Relaxed crystal structures

Li5As4 (C2/m), relaxed in r2SCAN:
{"group": "C2/m", "cell": {"a": 9.13, "b": 4.116, "c": 9.012, "beta": 108.73}, "sites": [["Li", "2a", 0, 0, 0], ["Li", "4i", 0.0787, 0, 0.3726], ["Li", "4i", 0.2454, 0, 0.8495], ["As", "4i", 0.378, 0, 0.3916], ["As", "4i", 0.4548, 0, 0.1579]]}

CAs (P63/mmc), no spin, relaxed in r2SCAN:
{"group": "P6_3/mmc", "cell": {"a": 3.083, "c": 14.973}, "sites": [["C", "4f", "1/3", "2/3", 0.1989], ["As", "4f", "1/3", "2/3", 0.6357]]}

Li5As4 (C2/m), relaxed in PBEsol:
{"group": "C2/m", "cell": {"a": 9.037, "b": 4.09, "c": 8.914, "beta": 108.85}, "sites": [["Li", "2a", 0, 0, 0], ["Li", "4i", 0.0756, 0, 0.373], ["Li", "4i", 0.2453, 0, 0.8482], ["As", "4i", 0.3747, 0, 0.3912], ["As", "4i", 0.455, 0, 0.1553]]}
